Relaxed point defects in ZnMgO2 (Pna21)

Each is one defect in a periodic cell, named by the atoms that it adds and removes. Nearby atoms may have rearranged, and its site needn't be the most stable one. Unless it was free, the lattice is the bulk crystal's, which may come from another functional.

One interstitial H atom (HMg16O32Zn16, charge +1), loosely relaxed in r2SCAN:
65
Lattice="-5.6445 -6.4948 5.1535 5.6445 -6.4948 5.1535 -5.6445 6.4948 5.1535" pbc="T T T"
O 0.463 -2.445 1.955
Zn -0.461 -0.825 2.576
O 2.347 -5.707 4.546
O -0.465 -4.056 4.537
O -3.301 0.804 4.546
O -3.3 -5.706 4.551
O -3.288 -2.426 4.62
O -0.466 -0.821 4.563
Zn 0.462 -5.692 5.147
Zn -2.343 -4.087 5.121
Zn 3.267 -4.062 5.148
Mg -5.159 -2.431 5.15
Mg -2.33 -0.79 5.129
Mg -5.171 4.058 5.143
Zn -5.191 -5.691 5.157
Mg 0.472 -2.441 5.151
Zn -5.184 0.815 5.155
Zn -2.371 2.441 5.167
O -2.364 -7.302 7.14
O 3.285 -7.318 7.14
O -5.185 -5.67 7.143
O 0.479 -5.745 7.131
O -2.285 -4.142 7.128
O 3.238 -4.091 7.137
O 0.422 -2.467 7.13
O -2.315 -0.742 7.104
O -5.193 0.827 7.145
O 0.472 -8.957 7.155
O -5.334 -2.437 7.182
O -2.363 2.422 7.15
Zn -3.302 -8.937 7.732
Mg -3.321 -5.7 7.733
Mg 2.325 -5.716 7.73
Mg -0.406 -4.144 7.727
Zn -0.392 -0.774 7.736
Mg -3.324 0.826 7.736
Mg -6.128 2.458 7.721
Zn 2.352 -8.935 7.776
Zn -0.489 -7.339 7.762
Mg -6.226 -4.152 7.759
Zn -2.688 -2.442 7.794
Zn -6.276 -0.658 7.764
H -4.714 -2.342 7.917
O -3.337 -2.414 9.627
O -0.47 -10.532 9.741
O -3.309 -8.924 9.719
O -3.301 -5.682 9.697
O -6.123 -4.041 9.706
O -0.49 -4.044 9.692
O -8.951 -2.426 9.711
O -6.135 -0.837 9.715
O -0.5 -0.832 9.714
O -0.483 -7.324 9.758
Mg -2.372 -7.308 10.288
Zn -5.185 -5.678 10.309
Zn -2.369 -4.073 10.322
Mg -8.006 -0.824 10.326
Mg -2.361 -0.804 10.329
Mg -5.191 -2.44 10.351
O -2.439 -7.282 12.259
O -5.185 -5.633 12.296
O -2.359 -4.062 12.299
Zn -3.318 -8.943 12.883
Mg -3.337 -5.656 12.887
Mg -6.153 -4.051 12.915

One interstitial H atom (HMg16O32Zn16, charge -1), loosely relaxed in r2SCAN:
65
Lattice="-5.6445 -6.4948 5.1535 5.6445 -6.4948 5.1535 -5.6445 6.4948 5.1535" pbc="T T T"
Zn -0.476 -0.81 2.509
O 2.354 -5.696 4.547
O -0.458 -4.044 4.485
O -3.279 -2.421 4.504
O -0.459 -0.833 4.503
O -3.291 0.812 4.469
Zn 0.449 -5.67 5.149
Zn -2.351 -4.063 5.094
Zn 3.303 -4.059 5.143
Mg 0.506 -2.44 5.08
Mg -2.336 -0.793 5.063
Zn -2.38 2.42 5.14
Mg -5.194 4.065 5.106
Zn -5.134 -5.625 5.179
Mg -5.115 -2.435 5.169
Zn -5.146 0.775 5.15
O -2.381 -4.172 7.043
O 0.583 -2.479 7.017
O -2.428 -0.678 6.985
O 0.415 -8.962 7.142
O -2.36 -7.302 7.105
O 3.264 -7.292 7.1
O 0.431 -5.631 7.137
O 3.349 -4.08 7.127
O -5.087 -2.456 7.149
O -5.187 0.821 7.142
O -2.357 2.43 7.129
O -5.186 4.033 7.09
O -5.162 -5.662 7.17
Zn -3.293 -8.93 7.689
Zn 2.328 -8.942 7.669
Zn -0.47 -7.291 7.728
Mg -3.307 -5.709 7.739
Mg 2.32 -5.661 7.664
Mg -6.082 -4.045 7.744
Mg -0.536 -3.962 7.74
Zn -6.065 -0.84 7.728
Mg -3.33 0.841 7.722
Mg -6.155 2.428 7.672
Zn -3.12 -2.42 7.767
Zn -0.557 -0.941 7.765
H -1.432 -2.352 8.408
O -8.927 0.795 9.644
O -0.452 -10.511 9.705
O -3.262 -8.918 9.673
O -0.453 -7.345 9.717
O -3.291 -5.713 9.713
O -6.131 -4.064 9.714
O -0.441 -4.116 9.748
O -8.947 -2.424 9.706
O -6.138 -0.818 9.72
O -3.393 -2.428 9.815
O -0.424 -0.73 9.825
Mg -2.318 -7.317 10.297
Zn -5.194 -5.707 10.323
Zn -2.358 -4.036 10.265
Mg -5.232 -2.439 10.333
Mg -8.006 -0.802 10.287
Mg -2.332 -0.838 10.27
O -2.313 -7.306 12.265
O -5.221 -5.749 12.311
O -2.384 -4.096 12.269
Mg -3.33 -5.72 12.837
Zn -3.253 -8.944 12.862
Mg -6.139 -4.103 12.89

One interstitial H atom (HMg40O80Zn40, atomic moments summing to 0.7 μB), relaxed in r2SCAN:
161
Lattice="0 12.9896 0 5.6445 6.4948 -10.3069 -11.2891 6.4948 -5.1535" pbc="T T T"
O -2.357 12.189 -13.482
O -5.181 13.806 -13.472
O -2.358 15.386 -13.49
O -5.145 17.035 -13.473
O -2.385 18.741 -13.539
O -5.187 20.317 -13.472
O -2.356 21.919 -13.467
O -5.181 23.529 -13.483
Zn -3.292 10.559 -12.875
Zn -6.118 12.173 -12.878
Zn -0.466 12.174 -12.884
Mg -3.315 13.793 -12.887
Mg -6.112 15.427 -12.881
Mg -0.482 15.432 -12.887
Zn -3.245 17.06 -12.871
Zn -0.49 18.639 -12.872
Zn -6.098 18.667 -12.877
Mg -3.322 20.321 -12.887
Mg -6.137 21.923 -12.883
Mg -0.49 21.909 -12.878
H -1.466 17.204 -12.134
O -0.466 8.953 -10.904
O -3.291 10.571 -10.885
O 2.357 10.573 -10.892
O -6.114 12.164 -10.887
O -0.469 12.163 -10.893
O -3.285 13.792 -10.913
O 2.363 13.786 -10.907
O -6.111 15.439 -10.909
O -0.458 15.426 -10.896
O 2.352 17.067 -10.896
O -6.12 18.66 -10.887
O -3.288 20.281 -10.912
O 2.365 20.289 -10.904
O -6.107 21.935 -10.91
O -3.316 17.065 -10.85
O -0.451 18.694 -10.846
Zn -2.358 8.93 -10.301
Zn 3.297 8.938 -10.307
Mg -5.158 10.554 -10.306
Mg 0.49 10.559 -10.307
Mg -7.982 12.176 -10.304
Mg -2.335 12.183 -10.306
Mg 3.317 12.179 -10.306
Zn -5.177 13.804 -10.308
Zn 0.474 13.791 -10.3
Zn -8 15.424 -10.312
Zn -2.356 15.425 -10.289
Zn 3.29 15.43 -10.308
Mg -5.181 17.05 -10.29
Mg 0.488 17.05 -10.298
Mg -7.986 18.676 -10.304
Mg -2.338 18.68 -10.284
Mg 3.309 18.674 -10.303
Zn -5.18 20.295 -10.305
Zn 0.485 20.327 -10.285
Zn -7.999 21.917 -10.313
O 3.284 5.696 -8.33
O 0.481 7.332 -8.3
O -7.994 8.915 -8.322
O -2.348 8.915 -8.313
O 3.307 8.921 -8.315
O -5.175 10.536 -8.334
O 0.472 10.541 -8.334
O -8.004 12.189 -8.33
O -2.352 12.198 -8.334
O 3.299 12.188 -8.332
O -5.174 13.816 -8.318
O 0.477 13.815 -8.312
O -7.991 15.415 -8.321
O -2.352 15.413 -8.301
O 3.288 15.413 -8.318
O -5.187 17.035 -8.318
O 0.463 17.034 -8.328
O -8.001 18.684 -8.332
O -2.356 18.692 -8.317
O -5.173 20.306 -8.314
Mg -3.308 7.31 -7.719
Mg 2.349 7.313 -7.723
Mg -6.128 8.927 -7.735
Mg -0.482 8.938 -7.722
Zn -8.943 10.546 -7.738
Zn -3.282 10.558 -7.739
Zn 2.362 10.553 -7.726
Zn -6.108 12.176 -7.74
Zn -0.461 12.179 -7.731
Mg -8.954 13.808 -7.749
Mg -3.309 13.802 -7.723
Mg 2.345 13.798 -7.73
Mg -6.128 15.421 -7.718
Mg -0.482 15.423 -7.724
Zn -8.932 17.046 -7.722
Zn 2.352 17.048 -7.727
Zn -3.292 17.053 -7.723
Zn -6.115 18.674 -7.716
Zn -0.46 18.679 -7.731
Mg -8.951 20.296 -7.736
O -8.932 7.29 -5.768
O 2.358 7.291 -5.752
O -6.111 8.946 -5.764
O -0.466 8.95 -5.752
O -8.928 10.569 -5.753
O -3.28 10.568 -5.752
O -6.114 12.158 -5.752
O -8.936 13.8 -5.783
O 2.355 13.787 -5.758
O -0.471 15.44 -5.753
O 2.353 4.073 -5.737
O -0.47 5.67 -5.74
O -3.293 7.293 -5.748
O 2.355 10.57 -5.737
O -0.466 12.166 -5.74
O -3.295 13.783 -5.747
O -6.11 15.431 -5.744
O -8.934 17.066 -5.734
O -3.292 17.06 -5.731
O -6.115 18.659 -5.728
Mg 0.483 4.059 -5.156
Mg -2.337 5.683 -5.152
Zn -10.818 7.306 -5.158
Zn 0.464 7.309 -5.158
Zn -8.004 8.929 -5.165
Mg -5.148 10.553 -5.175
Mg 0.487 10.557 -5.151
Mg -7.987 12.191 -5.189
Mg -2.333 12.176 -5.152
Zn -10.817 13.803 -5.157
Zn 0.465 13.805 -5.153
Zn -8.005 15.425 -5.15
Zn -5.185 7.311 -5.142
Zn -2.356 8.929 -5.149
Mg -10.785 10.556 -5.144
Zn -5.185 13.789 -5.138
Zn -2.361 15.42 -5.144
Mg -10.801 17.049 -5.15
Mg -5.161 17.046 -5.149
Mg -7.984 18.677 -5.148
O -5.178 4.034 -3.176
O 0.459 4.039 -3.186
O -2.355 5.696 -3.178
O -5.173 7.319 -3.153
O 0.467 7.314 -3.168
O -2.34 8.91 -3.16
O -5.139 10.534 -3.209
O 0.469 10.538 -3.179
O -2.344 12.192 -3.179
O 0.471 13.817 -3.163
O -2.358 15.403 -3.154
O -5.188 13.785 -3.142
Mg -0.487 2.433 -2.57
Zn -3.287 4.059 -2.577
Zn -0.465 5.676 -2.573
Mg -3.303 7.307 -2.573
Mg -0.476 8.927 -2.575
Zn -3.267 10.552 -2.581
Zn -0.458 12.177 -2.572
Mg -3.31 13.788 -2.57
O -0.457 2.457 -0.595
O -0.46 5.665 -0.581
O -0.464 8.947 -0.602
O -0.469 12.162 -0.582
